Relaxed surfaces of SeHf2O3 (P21/c)

Miller indices refer to the conventional cell with roughly a = 11.8 Å, b = 5.2 Å, c = 5.2 Å, beta = 94.2°. A slab's termination, or an adsorbate's site, needn't be the most stable one. Unless it was free, the lattice is the bulk crystal's, which may come from another functional.

A (100) slab (8 Hf, 12 O and 4 Se atoms), relaxed in r2SCAN:
24
Lattice="5.1234 0 0 0 5.2334 0 0 0 25.0534" pbc="T T F"
Se 2.488 1.38 7.367
Se 0.073 3.997 7.367
Hf 0.073 1.281 8.748
Hf 2.488 3.898 8.748
O 3.95 2.537 9.855
O 3.735 5.153 9.855
O 1.181 0.187 10.113
O 1.38 2.804 10.113
Hf 2.72 1.359 11.14
Hf 4.965 3.976 11.14
O 4.078 0.329 12.285
O 3.607 2.945 12.285
O 1.516 1.551 12.769
O 1.046 4.168 12.769
Hf 0.159 0.521 13.913
Hf 2.403 3.138 13.913
O 3.743 1.693 14.941
O 3.942 4.31 14.941
O 1.174 1.96 15.198
O 1.388 4.577 15.198
Hf 2.635 0.599 16.305
Hf 5.05 3.216 16.305
Se 5.05 0.5 17.686
Se 2.635 3.117 17.686

A (111) slab (40 Hf, 60 O and 20 Se atoms), relaxed in r2SCAN:
120
Lattice="7.3238 0 0 3.0578 12.5673 0 0 0 33.3839" pbc="T T F"
Se 2.909 0.307 7.679
O 4.891 2.165 8.404
Se 4.091 9.921 8.471
O 0.997 2.427 8.619
Hf 2.994 3.085 8.747
O 7.199 5.175 8.668
Hf 6.476 3.382 9.011
O 4.59 4.402 9.261
O 7.819 7.817 9.501
Hf 1.148 0.503 9.628
O 4.041 7.312 9.642
Hf 4.655 0.642 9.777
O 2.223 4.636 9.907
Hf 5.792 8.423 10.02
O 6.562 1.464 10.099
Hf 2.387 8.531 10.067
O 2.988 1.862 10.299
Hf 7.818 5.747 10.429
Se 9.513 11.267 10.613
Hf 3.948 5.539 10.787
Se 6.055 11.28 10.813
O 6.835 3.903 10.921
O 5.963 6.626 11.117
O 2.242 6.728 11.308
O 1.14 0.893 11.724
O 4.787 1.124 11.947
Hf 6.732 2.154 12.126
O 3.741 3.908 12.133
Se 4.164 9.081 12.115
Se 7.824 9.041 12.152
Hf 2.827 2.129 12.42
O 1.106 3.087 12.931
O 7.735 6.008 12.928
O 4.241 6.192 12.948
Hf 7.872 11.814 13.052
Hf 4.177 11.827 13.173
Hf 6.059 7.216 13.323
Hf 2.27 7.155 13.383
O 2.904 0.302 13.514
O 6.726 0.473 13.551
O 5.965 3.368 13.561
Hf 4.282 4.424 14.145
O 3.328 2.624 14.371
Hf 7.72 4.345 14.371
Se 6.033 10.056 14.439
Se 9.706 10.068 14.4
O 2.332 5.368 14.541
O 6.017 5.524 14.797
O 7.898 12.316 15.121
O 4.256 12.448 15.358
Se 4.216 7.761 15.529
Se 7.895 7.77 15.536
Hf 3.134 0.93 15.582
O 7.516 2.668 15.599
Hf 6.57 0.881 15.766
O 4.126 4.753 16.34
O 4.873 1.88 16.38
O 7.982 4.942 16.438
Hf 4.276 10.594 16.517
Hf 7.874 10.589 16.576
Hf 2.448 6.029 16.808
Hf 6.046 6.024 16.867
O 9.664 11.676 16.946
O 2.391 2.171 17.004
O 6.196 11.865 17.044
Hf 8.018 3.17 17.617
O 7.072 1.383 17.785
Hf 4.13 3.121 17.802
Se 2.427 8.849 17.848
Se 6.106 8.857 17.855
O 6.066 4.17 18.026
O 2.424 4.302 18.263
O 4.305 11.095 18.587
O 7.99 11.251 18.843
Se 4.289 6.562 18.945
O 3.937 1.426 19.013
Se 7.939 6.55 18.984
Hf 9.926 12.273 19.013
Hf 6.04 12.194 19.239
O 1.299 0.683 19.823
O 7.862 3.578 19.833
O 4.361 3.749 19.87
Hf 8.052 9.463 20.001
Hf 4.264 9.402 20.061
Hf 6.145 4.791 20.21
Hf 2.45 4.804 20.332
O 6.081 10.426 20.436
O 6.158 0.964 20.453
O 2.587 10.61 20.456
Hf 4.437 1.922 20.964
Se 2.499 7.577 21.232
O 3.523 0.143 21.251
Hf 0.532 1.897 21.258
Se 6.158 7.537 21.269
O 2.478 2.927 21.437
O 6.124 3.158 21.66
O 8.08 9.89 22.076
O 4.359 9.992 22.267
O 0.429 0.148 22.463
Se 4.267 5.338 22.571
Hf 6.374 11.079 22.597
Se 8.133 5.351 22.771
Hf 9.828 10.871 22.955
O 4.276 2.189 23.085
O 0.702 2.586 23.285
Hf 7.935 8.087 23.317
Hf 4.53 8.195 23.364
O 8.099 11.982 23.477
Hf 2.609 3.409 23.607
O 6.281 9.306 23.742
Hf 6.117 3.548 23.756
O 2.503 8.801 23.883
O 5.732 12.216 24.123
Hf 0.788 0.669 24.373
Hf 4.27 0.966 24.637
O 3.123 11.443 24.716
O 6.267 1.624 24.765
Se 6.231 6.697 24.913
O 2.373 1.886 24.98
Se 4.355 3.744 25.705

A (011) slab (24 Hf, 36 O and 12 Se atoms), relaxed in r2SCAN with the first 24 atoms held:
72
Lattice="7.3238 0 0 -0.5263 11.8642 0 0 0 24.7603" pbc="T T F"
O 3.833 5.89 11.158
O 0.363 8.115 11.266
O 4.307 8.316 11.321
Hf 2.334 9.461 11.415
Hf 6.059 9.464 11.35
Se 2.887 0.621 11.497
Se 6.536 0.621 11.51
O 1.052 2.997 11.488
Hf 6.672 4.267 11.586
O 4.766 3.188 11.778
Hf 2.808 4.258 11.792
O 1.12 5.405 12.066
O 5.989 5.823 12.695
Hf 4.3 6.97 12.968
O 2.343 8.041 12.983
Hf 0.437 6.962 13.174
Hf 4.775 1.767 13.346
O 6.057 8.232 13.273
Se 0.572 10.608 13.25
Se 4.221 10.607 13.264
Hf 1.05 1.764 13.41
O 2.801 2.912 13.44
O 6.746 3.113 13.494
O 3.275 5.338 13.603
O 4.103 9.423 7.118
O -0.041 6.125 7.478
O 0.525 9.013 7.499
Se 6.536 0.709 7.677
Se 2.805 0.813 7.689
O 4.694 3.25 7.923
Hf 5.912 9.834 7.909
Hf 2.348 9.955 7.936
O 0.994 3.513 8.126
Hf 2.912 4.263 8.192
Hf 6.369 4.521 8.244
O 4.535 5.705 8.166
Hf 0.471 7.208 9.007
O 2.192 5.959 9.067
O 5.833 8.228 9.204
O 2.396 8.416 9.393
Hf 4.726 1.793 9.536
Hf 3.984 7.044 9.549
Hf 0.972 1.877 9.592
O 6.435 3.055 9.784
Se 0.497 10.824 9.774
Se 4.176 10.838 9.753
O 3.001 3.246 9.86
O 6.686 5.619 9.928
O 0.423 5.609 14.832
O 4.107 7.982 14.9
Se 2.933 0.39 15.007
Se 6.612 0.405 14.986
O 0.673 8.173 14.976
Hf 3.125 4.184 15.211
Hf 2.383 9.435 15.225
Hf 6.136 9.351 15.168
O 4.713 2.813 15.367
O 1.276 3.001 15.556
O 4.916 5.269 15.693
Hf 6.638 4.02 15.753
Hf 0.739 6.707 16.516
O 2.573 5.523 16.594
Hf 4.197 6.966 16.569
O 6.114 7.715 16.634
Hf 4.761 1.274 16.825
O 2.415 7.979 16.837
Hf 1.196 1.395 16.852
Se 4.304 10.415 17.072
Se 0.573 10.519 17.083
O 6.583 2.215 17.261
O -0.174 5.103 17.283
O 3.005 1.805 17.643

A (11-1) slab (24 Hf, 36 O and 12 Se atoms), relaxed in r2SCAN with the first 27 atoms held:
72
Lattice="7.3238 0 0 3.2134 12.2634 0 0 0 26.219" pbc="T T F"
Se 2.887 2.511 11.039
Se 6.536 2.515 11.051
O 3.275 7.641 11.642
Hf 9.798 11.847 11.8
Hf 6.073 11.864 11.862
O 4.103 10.535 12.122
O 8.047 10.743 12.114
O 2.801 5.277 12.21
O 6.746 5.485 12.202
Hf 4.775 4.156 12.462
Hf 8.374 4.173 12.524
O 7.573 8.379 12.682
Se 1.099 1.242 13.273
Se 4.748 1.245 13.285
Hf 3.088 6.957 13.575
O 4.859 8.186 13.693
Hf 6.548 7.01 13.774
O 6.083 10.975 13.783
O 4.792 5.715 13.86
O 9.796 11.244 14.002
O 8.506 5.984 14.08
Hf 8.04 9.95 14.088
O 2.405 8.773 14.169
Hf 4.177 10.002 14.287
Se 2.952 3.454 14.59
Se 6.627 3.45 14.577
O 7.015 8.581 15.18
Se 2.873 1.703 7.433
Se 6.549 1.699 7.468
O 7.859 10.62 7.743
O 4.258 10.479 8.012
Hf 9.681 11.229 8.372
Hf 6.087 11.347 8.352
O 2.958 4.416 8.726
O 6.475 4.456 8.67
Hf 1.079 3.1 9.009
Hf 4.706 3.218 9.001
O 3.683 7.505 9.094
Se 1.032 0.407 9.911
Se 4.716 0.442 9.882
O 8.343 7.219 9.951
Hf 6.676 5.871 10.124
Hf 2.829 6.017 10.108
O 9.591 10.003 10.069
O 6.124 10.266 10.222
Hf 4.2 8.891 10.346
O 8.39 4.761 10.412
O 5.972 7.799 10.535
O 4.751 5.086 10.56
Hf 7.719 8.972 10.764
Hf 6.665 0.638 15.52
Hf 2.902 0.775 15.609
O 6.622 6.107 15.734
O 7.857 11.488 15.656
O 4.413 11.685 15.697
O 3.078 6.24 15.758
Hf 8.54 5.105 15.919
Hf 4.806 5.116 15.967
O 4.111 9.182 16.206
Se 1.112 2.346 17.009
Se 4.827 2.255 17.017
Hf 6.917 7.806 17.054
O 8.662 9.039 17.172
O 4.932 6.687 17.437
Hf 3.103 7.861 17.389
O 9.854 11.656 17.439
O 8.519 6.507 17.459
Hf 7.927 10.917 17.52
O 6.145 11.981 17.544
Hf 4.47 10.671 17.577
O 6.305 9.517 17.935
O 3.623 9.192 18.699

A (11-1) slab (24 Hf, 36 O and 12 Se atoms), relaxed in r2SCAN with the first 28 atoms held:
72
Lattice="7.3238 0 0 3.2134 12.2634 0 0 0 25.5352" pbc="T T F"
O 6.385 4.338 11.046
O 3.006 4.546 11.039
O 7.687 9.595 10.958
O 4.307 9.804 10.95
Hf 1.035 3.217 11.298
Hf 4.634 3.234 11.361
O 3.833 7.439 11.518
Se 1.008 0.306 12.122
Se 4.683 0.303 12.109
Hf 6.672 6.018 12.412
O 8.443 7.247 12.53
Hf 2.808 6.07 12.611
O 9.667 10.036 12.619
O 8.376 4.776 12.697
O 6.057 10.305 12.839
O 4.766 5.045 12.916
Hf 4.3 9.01 12.925
O 5.989 7.834 13.005
Hf 7.761 9.063 13.123
Se 2.887 2.511 13.414
Se 6.536 2.515 13.426
O 3.275 7.641 14.017
Hf 9.798 11.847 14.175
Hf 6.073 11.864 14.237
O 4.103 10.535 14.497
O 8.047 10.743 14.489
O 2.801 5.277 14.585
O 6.746 5.485 14.577
O 6.488 2.512 7.223
O 2.836 3.046 7.507
O 7.263 6.696 7.972
Hf 4.708 2.096 8.067
Hf 0.96 2.165 8.079
Se 4.234 11.748 8.336
Se 7.871 11.602 8.42
O 4.564 6.266 8.776
Hf 2.932 4.911 9.002
O 4.776 3.843 9.133
Hf 6.4 5.363 9.093
O 8.261 4.059 9.185
O 5.884 8.988 9.193
Hf 7.806 8.12 9.295
O 9.661 9.223 9.333
O 2.197 6.718 9.386
Hf 3.99 8.1 9.638
Se 2.833 1.591 10.048
Se 6.496 1.528 10.055
Hf 6.058 10.82 10.413
O 6.824 6.751 10.479
Hf 9.661 10.914 10.59
Hf 4.772 4.167 14.945
Hf 8.374 4.261 15.122
O 7.609 8.33 15.056
Se 1.062 1.226 15.487
Se 4.723 1.289 15.48
Hf 3.119 6.981 15.897
O 4.912 8.363 16.149
O 4.771 5.858 16.202
Hf 6.627 6.961 16.24
O 8.548 6.093 16.342
O 6.172 11.021 16.35
Hf 8.033 9.718 16.442
O 9.657 11.238 16.402
Hf 4.177 10.17 16.533
O 2.545 8.814 16.76
Se 6.562 3.479 17.115
Se 2.875 3.333 17.199
Hf 2.935 0.652 17.456
Hf 6.511 0.721 17.468
O 7.169 8.385 17.563
O 4.273 12.035 18.028
O 4.731 0.306 18.312

A (12-2) slab (48 Hf, 72 O and 24 Se atoms), relaxed in r2SCAN with the first 58 atoms held:
144
Lattice="7.3238 0 0 2.6871 23.8516 0 0 0 27.274" pbc="T T F"
Hf 0.739 1.408 11.457
Hf 4.464 1.401 11.521
O 7.668 14.692 11.469
O 4.022 16.927 11.525
O 2.49 2.546 11.604
O 6.434 2.754 11.581
Hf 5.711 15.752 11.619
O 3.954 14.459 11.727
O 2.964 4.969 11.815
Hf 2.25 15.729 11.824
Hf 7.45 6.508 12.488
O 6.736 17.268 12.497
O 5.745 7.778 12.585
Hf 3.989 6.485 12.692
O 3.265 19.483 12.731
O 7.21 19.69 12.708
O 5.678 5.31 12.787
O 2.032 7.545 12.842
Hf 5.236 20.836 12.79
Hf 8.961 20.829 12.854
Se 3.91 10.124 12.958
Se 7.585 10.122 12.971
Se 5.263 23.837 13.173
Se 8.912 23.838 13.16
O 4.455 2.564 13.289
O 0.808 4.799 13.344
Hf 3.938 13.125 13.341
Hf 7.536 13.132 13.276
Hf 2.497 3.624 13.439
O 1.964 14.27 13.423
O 5.908 14.478 13.4
O 0.741 2.331 13.546
Hf 6.361 3.601 13.643
O 2.438 16.693 13.634
O 3.522 5.14 14.316
Hf 6.923 18.231 14.307
O 5.219 19.502 14.404
O 3.996 7.562 14.527
Hf 3.463 18.209 14.512
O 7.376 7.355 14.55
Hf 2.022 8.708 14.61
O 5.152 17.033 14.606
Hf 5.748 8.701 14.674
O 8.829 19.268 14.662
Se 3.384 21.848 14.777
Se 7.059 21.846 14.791
Se 2.05 11.709 14.992
Se 5.699 11.71 14.979
Hf 4.323 1.004 15.096
O 3.928 14.288 15.108
Hf 0.724 0.997 15.16
O 6.074 2.143 15.243
O 2.695 2.35 15.22
O 7.606 16.523 15.164
Hf 1.971 15.348 15.258
O 7.538 14.055 15.365
O 6.548 4.565 15.454
Hf 5.834 15.325 15.463
O 2.662 1.955 7.283
Se 3.437 22.498 7.513
Se 7.123 22.504 7.469
O 6.26 2.33 7.731
Hf 4.419 1.332 8.022
Hf 0.863 1.437 8.019
O 6.84 5.261 8.137
O 2.255 5.585 8.886
O 2.102 8.053 9.024
Hf 7.745 6.744 9.144
Hf 3.882 7.009 9.135
O 3.517 19.937 9.102
O 7.044 20 9.142
O 5.797 7.765 9.175
Se 3.979 10.541 9.175
Se 7.593 10.641 9.192
Hf 5.287 21.162 9.277
Hf 8.888 21.293 9.261
O 2.18 14.039 9.366
O 5.725 14.033 9.443
O 0.956 2.885 9.519
Hf 6.329 3.953 9.468
Se 2.594 0.22 9.717
Se 6.281 0.253 9.736
O 4.385 2.697 9.68
O 4.601 5.181 9.723
Hf 3.945 13.184 9.884
Hf 7.632 13.353 9.879
Hf 2.812 4.056 10.045
O 6.282 16.907 10.064
O 7.432 5.399 10.637
Hf 2.066 9.265 10.839
O 8.989 17.366 10.757
Hf 7.15 18.521 10.768
Hf 3.317 18.742 10.771
O 3.799 7.766 10.935
O 7.68 7.967 10.886
Hf 5.825 9.175 10.881
O 8.922 19.878 10.856
O 5.253 19.612 11.03
Se 3.457 22.177 11.21
Se 7.092 22.237 11.211
Se 2.084 12.021 11.51
Se 5.776 12.021 11.529
Hf 3.662 6.029 16.097
O 3.006 16.916 16.152
O 3.408 19.399 16.331
O 2.076 7.359 16.445
Se 7.508 9.809 16.443
O 6.908 19.232 16.361
Hf 5.212 20.393 16.415
Hf 8.799 20.444 16.405
O 1.914 4.866 16.476
Se 3.866 9.821 16.462
Hf 7.507 6.077 16.638
O 5.529 7.114 16.604
O 0.68 2.325 16.901
Se 5.191 23.586 16.864
Hf 6.096 3.301 16.995
O 2.152 14.078 17.021
O 4.423 2.019 17.086
Hf 2.642 3.022 17.069
Hf 3.897 12.616 17.133
Hf 7.462 12.701 17.101
O 5.609 13.906 17.084
O 4.263 4.471 17.2
O 5.893 16.441 17.231
Se 8.901 22.869 17.305
Hf 3.1 17.935 17.89
O 6.956 4.813 17.994
Hf 5.611 8.528 18.114
Hf 2.036 8.673 18.119
O 8.674 16.684 18.144
O 5.091 19.089 18.119
O 8.797 19.201 18.113
Hf 6.928 17.938 18.204
O 7.542 7.68 18.42
O 3.794 8.008 18.832
Se 5.7 11.244 18.774
Se 1.978 11.348 18.785
O 7.483 14.166 18.802
Hf 2.084 14.927 18.794
Hf 5.541 15.203 18.81
O 3.872 13.878 18.924
O 3.701 16.366 19.031
O 6.406 16.793 19.702
